Relaxed structures from a DFT study of NH2 adsorbed on Al-terminated RuAl(100)

They can include metastable forms and reference structures, such as a clean host or a free molecule. Learned potentials proposed many of the starting structures, and made any amorphous part.

A slab (Al48H2NRu36), relaxed in rev-vdW-DF2 with the first 48 atoms held:
87
Lattice="10.7907 0 0 -4.1503 9.9606 0 0 0 25" pbc="T T F"
Al 0 0 6
Al 4.15 0.83 6
Al 8.3 1.66 6
Al 1.66 2.49 6
Al 5.81 3.32 6
Al -0.83 4.15 6
Al 3.32 4.98 6
Al 7.471 5.81 6
Al 0.83 6.64 6
Al 4.98 7.471 6
Al -1.66 8.3 6
Al 2.49 9.131 6
Ru 2.075 0.415 7.496
Ru 6.225 1.245 7.496
Ru -0.415 2.075 7.496
Ru 3.735 2.905 7.496
Ru 7.886 3.735 7.496
Ru 1.245 4.565 7.496
Ru 5.395 5.395 7.496
Ru -1.245 6.225 7.496
Ru 2.905 7.056 7.496
Ru 7.055 7.886 7.496
Ru 0.415 8.716 7.496
Ru 4.565 9.546 7.496
Al 0 0 8.993
Al 4.15 0.83 8.993
Al 8.3 1.66 8.993
Al 1.66 2.49 8.993
Al 5.81 3.32 8.993
Al -0.83 4.15 8.993
Al 3.32 4.98 8.993
Al 7.471 5.81 8.993
Al 0.83 6.64 8.993
Al 4.98 7.471 8.993
Al -1.66 8.3 8.993
Al 2.49 9.131 8.993
Ru 2.075 0.415 10.489
Ru 6.225 1.245 10.489
Ru -0.415 2.075 10.489
Ru 3.735 2.905 10.489
Ru 7.886 3.735 10.489
Ru 1.245 4.565 10.489
Ru 5.395 5.395 10.489
Ru -1.245 6.225 10.489
Ru 2.905 7.056 10.489
Ru 7.055 7.886 10.489
Ru 0.415 8.716 10.489
Ru 4.565 9.546 10.489
Al 4.15 0.83 11.989
Al 8.279 1.674 11.981
Al 1.685 2.482 11.962
Al 5.823 3.312 11.982
Al -0.848 4.17 11.962
Al 3.326 4.977 11.962
Al 7.47 5.81 11.989
Al 0.825 6.644 11.962
Al 4.998 7.45 11.962
Al -1.673 8.309 11.982
Al 2.465 9.139 11.962
Al -4.129 9.946 11.981
Ru -0.407 2.087 13.433
Ru 4.557 9.534 13.433
Ru 3.741 2.905 13.526
Ru 1.25 4.573 13.514
Ru 5.398 5.39 13.526
Ru -1.248 6.231 13.526
Ru 2.9 7.048 13.514
Ru 0.409 8.716 13.526
Ru 2.042 0.412 13.594
Ru 6.258 1.248 13.594
Ru 7.895 3.704 13.594
Ru 7.045 7.917 13.594
Al 4.15 0.83 14.794
Al 1.64 2.503 14.774
Al 5.805 3.324 14.824
Al -0.81 4.136 14.774
Al 3.327 4.976 14.791
Al 7.47 5.81 14.794
Al 0.823 6.645 14.791
Al 4.96 7.484 14.774
Al -1.655 8.297 14.824
Al 2.511 9.118 14.774
Al 10.68 0.073 14.932
Al 8.41 1.587 14.932
N 9.546 0.83 16.449
H 9.086 0.141 17.059
H 10.005 1.52 17.058

A slab (Al48H2NRu36), relaxed in rev-vdW-DF2 with the first 48 atoms held:
87
Lattice="10.7907 0 0 -4.1503 9.9606 0 0 0 25" pbc="T T F"
Al 0 0 6
Al 4.15 0.83 6
Al 8.3 1.66 6
Al 1.66 2.49 6
Al 5.81 3.32 6
Al -0.83 4.15 6
Al 3.32 4.98 6
Al 7.471 5.81 6
Al 0.83 6.64 6
Al 4.98 7.471 6
Al -1.66 8.3 6
Al 2.49 9.131 6
Ru 2.075 0.415 7.496
Ru 6.225 1.245 7.496
Ru -0.415 2.075 7.496
Ru 3.735 2.905 7.496
Ru 7.886 3.735 7.496
Ru 1.245 4.565 7.496
Ru 5.395 5.395 7.496
Ru -1.245 6.225 7.496
Ru 2.905 7.056 7.496
Ru 7.055 7.886 7.496
Ru 0.415 8.716 7.496
Ru 4.565 9.546 7.496
Al 0 0 8.993
Al 4.15 0.83 8.993
Al 8.3 1.66 8.993
Al 1.66 2.49 8.993
Al 5.81 3.32 8.993
Al -0.83 4.15 8.993
Al 3.32 4.98 8.993
Al 7.471 5.81 8.993
Al 0.83 6.64 8.993
Al 4.98 7.471 8.993
Al -1.66 8.3 8.993
Al 2.49 9.131 8.993
Ru 2.075 0.415 10.489
Ru 6.225 1.245 10.489
Ru -0.415 2.075 10.489
Ru 3.735 2.905 10.489
Ru 7.886 3.735 10.489
Ru 1.245 4.565 10.489
Ru 5.395 5.395 10.489
Ru -1.245 6.225 10.489
Ru 2.905 7.056 10.489
Ru 7.055 7.886 10.489
Ru 0.415 8.716 10.489
Ru 4.565 9.546 10.489
Al 4.15 0.83 11.965
Al 8.301 1.664 11.971
Al 1.658 2.49 11.967
Al 5.809 3.325 11.97
Al -0.826 4.153 11.971
Al 3.332 4.985 11.975
Al 7.47 5.81 11.989
Al 0.818 6.636 11.975
Al 4.976 7.468 11.971
Al -1.659 8.295 11.97
Al 2.492 9.13 11.967
Al 6.64 9.956 11.971
Ru 2.077 0.416 13.525
Ru 6.224 1.244 13.525
Ru -0.412 2.07 13.532
Ru 3.735 2.904 13.524
Ru 7.884 3.753 13.514
Ru 1.253 4.564 13.528
Ru 2.898 7.056 13.528
Ru 7.057 7.867 13.514
Ru 0.415 8.717 13.524
Ru 4.562 9.551 13.532
Ru 5.426 5.404 13.561
Ru -1.276 6.217 13.561
Al 4.15 0.83 14.793
Al 8.296 1.687 14.784
Al 1.661 2.491 14.796
Al 5.821 3.321 14.785
Al -0.835 4.144 14.789
Al 3.341 4.985 14.788
Al 0.809 6.636 14.788
Al 4.985 7.477 14.789
Al -1.671 8.3 14.785
Al 2.489 9.13 14.796
Al 6.645 9.934 14.784
Al 7.47 5.81 15.073
N 7.468 5.814 16.91
H 6.661 5.614 17.497
H 8.278 5.999 17.497
